Relaxed structures: I-42d CdGeAs2(110) on F-43m InP(110)

1 cell of CdGeAs2(110) on 2 of InP(110), with [1-11] along [1-1-2]; the film is strained by +4.5% and −1.2% in the plane and −1.6% along its normal. The learned potential PET-MAD placed the film on the substrate, for up to three pairs of terminations. DFT then relaxed up to 6 Å on each side of the interface, with the rest of the substrate held and the rest of the film rigid, and the same atoms of each slab alone.

The interface (22 As, 11 Cd, 11 Ge, 22 In and 22 P atoms), relaxed in r2SCAN+rVV10:
88
Lattice="4.162 5.886 0 -4.162 5.886 0 0 0 57.6" pbc="T T F"
P -2.083 4.235 6.687
P 2.079 4.235 6.687
In -0.003 5.468 7.348
In -0.003 11.354 7.348
In -2.079 8.816 8.907
In 2.084 8.816 8.907
P 0.002 1.466 9.007
P 0.002 7.352 9.007
P -2.08 4.383 11.041
P 2.082 4.383 11.041
In 0.002 5.865 11.101
In 0.002 11.752 11.101
P 0 1.472 13.147
In -2.081 2.943 13.147
In 2.081 2.943 13.147
P 0 7.358 13.147
In 0 0 15.228
P -2.081 4.415 15.228
P 2.081 4.415 15.228
In 0 5.886 15.228
P 0 1.472 17.309
In -2.081 2.943 17.309
In 2.081 2.943 17.309
P 0 7.358 17.309
In 0 0 19.39
P -2.081 4.415 19.39
P 2.081 4.415 19.39
In 0 5.886 19.39
P 0 1.472 21.471
In -2.081 2.943 21.471
In 2.081 2.943 21.471
P 0 7.358 21.471
P 2.079 4.425 23.528
In 0.001 11.764 23.534
P -2.082 4.402 23.58
In -0.004 5.888 23.557
P 0.019 1.478 25.59
In 2.078 2.964 25.605
P -0.022 7.353 25.649
In 2.081 8.806 25.669
P 2.098 4.414 27.659
In 0.054 5.874 27.73
In 4.104 5.917 27.674
P -2.103 4.405 27.798
Ge -2.002 3.036 29.733
As -0.091 1.597 29.751
Cd 2.031 3.097 29.8
As 0.092 7.503 29.855
As -2.006 4.56 31.672
Ge -0.014 6 31.823
Cd -0.022 0.153 31.903
As 1.969 4.561 31.98
As -0.126 7.499 33.773
Cd -2.103 3.112 33.89
Ge 2.063 3.077 33.921
As 0.088 1.633 34.055
As 2.181 4.551 35.876
Ge -0.017 0.144 35.99
Cd -0.004 6.032 35.976
As -2.204 4.574 36.1
As -0.121 1.63 37.945
Ge -2.095 3.088 38.056
Cd 2.078 3.088 38.071
As 0.101 7.495 38.17
As -1.981 4.551 40.025
Cd -0.004 0.146 40.125
Ge -0.017 6.03 40.139
As 1.958 4.574 40.249
As -0.121 7.516 42.094
Cd -2.084 3.088 42.22
Ge 2.067 3.088 42.205
As 0.101 1.609 42.32
As 2.181 4.551 44.174
Ge -0.017 0.144 44.288
Cd -0.004 6.032 44.274
As -2.204 4.574 44.399
As -0.12 1.618 46.271
Ge -2.107 3.086 46.345
Cd 2.096 3.072 46.344
As 0.109 7.467 46.464
As -1.999 4.576 48.288
Cd 0.025 0.233 48.55
Ge 0.022 5.978 48.452
As 2.033 4.558 48.557
Ge -2.226 8.499 49.998
Cd 2.143 8.543 50.06
As -0.181 7.28 50.517
As 0.142 1.485 50.933

The strained slab of I-42d CdGeAs2(110) alone (22 As, 11 Cd and 11 Ge atoms), relaxed in r2SCAN+rVV10:
44
Lattice="4.162 5.886 0 -4.162 5.886 0 0 0 35.84" pbc="T T F"
As -0.158 1.485 7.103
As 0.193 7.277 7.555
Cd -2.144 8.513 7.983
Ge 2.235 8.513 8.074
Cd -0.072 0.245 9.492
As -2.052 4.579 9.487
Ge -0.026 5.98 9.613
As 1.974 4.556 9.758
As -0.128 7.471 11.58
Cd -2.119 3.079 11.708
Ge 2.082 3.073 11.711
As 0.099 1.611 11.787
As 2.172 4.548 13.658
Ge -0.026 0.14 13.773
Cd -0.013 6.029 13.758
As -2.213 4.57 13.883
As -0.13 1.627 15.728
Ge -2.104 3.084 15.838
Cd 2.069 3.085 15.853
As 0.093 7.492 15.953
As -1.99 4.548 17.807
Cd -0.013 0.143 17.907
Ge -0.026 6.026 17.922
As 1.949 4.57 18.032
As -0.13 7.513 19.877
Cd -2.093 3.085 20.002
Ge 2.058 3.084 19.987
As 0.093 1.606 20.102
As 2.172 4.548 21.956
Ge -0.026 0.14 22.071
Cd -0.013 6.029 22.056
As -2.213 4.57 22.181
As -0.128 1.615 24.054
Ge -2.115 3.083 24.127
Cd 2.087 3.068 24.126
As 0.101 7.464 24.247
As -2.008 4.572 26.071
Ge 0.013 5.975 26.235
Cd 0.016 0.23 26.333
As 2.024 4.554 26.339
Ge -2.235 8.496 27.781
Cd 2.134 8.539 27.843
As -0.19 7.277 28.3
As 0.134 1.482 28.715
